Relaxed surfaces of AlLi2In (R-3m)

Miller indices refer to the conventional cell with roughly a = 4.6 Å, c = 22.8 Å. A slab's termination, or an adsorbate's site, needn't be the most stable one. Unless it was free, the lattice is the bulk crystal's, which may come from another functional.

A (0001) slab (4 Al, 4 In and 8 Li atoms), relaxed in r2SCAN:
16
Lattice="4.6403 0 0 -2.3202 4.0187 0 0 0 28.6883" pbc="T T F"
Li 0 0 7.11
In 2.32 1.34 8.166
Al 0 2.679 9.051
Li 0 0 9.956
Li 2.32 1.34 11.033
Al 0 2.679 11.855
In 0 0 12.823
Li 2.32 1.34 13.912
Li 0 2.679 14.776
In 0 0 15.866
Al 2.32 1.34 16.833
Li 0 2.679 17.655
Li 0 0 18.733
Al 2.32 1.34 19.637
In 0 2.679 20.523
Li 0 0 21.578

A (01-15) slab (8 Al, 8 In and 16 Li atoms), relaxed in r2SCAN:
32
Lattice="4.6403 0 0 2.3202 10.1348 0 0 0 26.0867" pbc="T T F"
Li 4.638 5.202 7.244
In 4.638 2.158 7.883
Al 2.317 3.62 7.932
Li 2.317 8.985 7.976
Li 2.317 0.618 8.33
In 4.638 7.581 8.923
Al 2.319 5.976 9.154
Li 4.638 4.363 9.866
Li 2.317 2.573 10.441
Al 4.637 1.098 10.539
Li 2.32 8.025 11.038
In 4.638 9.67 11.07
Li 4.64 6.551 11.727
In 2.322 4.812 12.04
Al 4.642 3.156 12.366
Li 2.321 1.687 13.019
Li 2.32 10.127 13.067
Al 4.639 8.658 13.721
In 2.319 7.001 14.047
Li 4.641 5.263 14.36
In 4.643 2.144 15.017
Li 2.32 3.789 15.049
Al 2.324 0.581 15.548
Li 2.323 9.241 15.645
Li 4.643 7.451 16.221
Al 2.321 5.837 16.933
In 4.642 4.233 17.163
Li 4.643 1.061 17.757
Li 2.323 2.829 18.111
Al 2.323 8.194 18.154
In 4.643 9.655 18.203
Li 4.643 6.612 18.843

A (01-12) slab (6 Al, 6 In and 12 Li atoms), relaxed in r2SCAN:
24
Lattice="4.6403 0 0 0 8.0642 0 0 0 24.7936" pbc="T T F"
Li 2.32 2.777 7.049
Li 0 6.677 7.061
In 0 1.308 8.033
Al 2.32 5.462 8.194
Al 2.32 8.043 8.827
In 0 4.106 8.924
Li 2.32 2.666 9.921
Li 0 6.787 9.946
Li 0 1.409 10.971
Li 2.32 5.348 10.986
In 2.32 8.024 11.883
Al 0 4.11 11.978
Al 0 6.678 12.816
In 2.32 2.764 12.911
Li 0 1.315 13.823
Li 2.32 5.44 13.808
Li 0 4.002 14.848
Li 2.32 0.058 14.873
In 0 6.682 15.87
Al 2.32 2.745 15.967
Al 2.32 5.326 16.599
In 0 1.416 16.761
Li 0 4.112 17.732
Li 2.32 8.011 17.745

A (01-18) slab (10 Al, 10 In and 20 Li atoms), relaxed in r2SCAN:
40
Lattice="4.6403 0 0 0 13.1414 0 0 0 23.7656" pbc="T T F"
Li 0 9.2 6.554
Li 0 2.67 7.032
In 0 5.806 6.983
Li 2.32 0.649 7.067
Li 2.32 7.455 7.197
In 2.32 10.69 7.231
Al 2.32 4.333 7.281
Al 0 12.247 7.305
Al 0 0.817 9.362
In 2.32 2.481 9.397
Li 0 4.237 9.483
In 0 7.478 9.52
Li 0 10.619 9.476
Li 2.32 5.84 9.647
Li 2.32 12.327 9.568
Al 2.32 9.121 9.667
Li 0 2.473 11.809
Li 0 9.095 11.834
In 0 12.363 11.785
Al 0 5.818 11.899
Li 2.32 7.422 11.932
Al 2.32 10.7 11.866
Li 2.32 0.903 11.957
In 2.32 4.154 11.981
Al 0 7.396 14.098
Li 0 10.677 14.119
Li 0 4.191 14.197
In 2.32 9.04 14.246
Li 2.32 5.898 14.289
Li 2.32 12.281 14.283
In 0 0.895 14.368
Al 2.32 2.559 14.404
Al 2.32 4.27 16.46
In 0 5.827 16.534
Al 0 12.184 16.485
Li 0 9.063 16.569
Li 2.32 0.706 16.733
Li 0 2.728 16.698
In 2.32 10.711 16.782
Li 2.32 7.317 17.211

A (11-20) slab (10 Al, 10 In and 20 Li atoms), relaxed in r2SCAN:
40
Lattice="8.0373 0 0 2.6791 7.6062 0 0 0 23.6207" pbc="T T F"
Li 2.595 0.49 6.949
Li 2.789 3.482 6.896
Li 7.927 4.124 6.896
Li 8.121 7.116 6.949
In 5.367 2.335 7.109
In 5.349 5.271 7.109
Al 7.942 1.313 7.156
Al 2.774 6.293 7.156
Al 4.028 1.362 9.432
In 1.342 2.311 9.411
In 9.374 5.295 9.411
Al 6.688 6.244 9.432
Li 6.684 0.499 9.498
Li 6.696 3.361 9.459
Li 4.02 4.245 9.459
Li 4.033 7.107 9.498
Li 2.702 0.526 11.81
Al 8.051 1.364 11.81
In 5.349 2.299 11.81
Li 2.673 3.36 11.81
Li 8.043 4.246 11.81
In 5.367 5.308 11.81
Al 2.665 6.242 11.81
Li 8.015 7.08 11.81
Li 6.684 0.499 14.123
Li 4.033 7.107 14.123
Al 4.028 1.362 14.188
In 1.342 2.311 14.21
Li 6.696 3.361 14.161
Li 4.02 4.245 14.161
In 9.374 5.295 14.21
Al 6.688 6.244 14.188
Al 7.942 1.313 16.465
In 5.367 2.335 16.512
In 5.349 5.271 16.512
Al 2.774 6.293 16.465
Li 2.595 0.49 16.672
Li 2.789 3.482 16.725
Li 7.927 4.124 16.725
Li 8.121 7.116 16.672
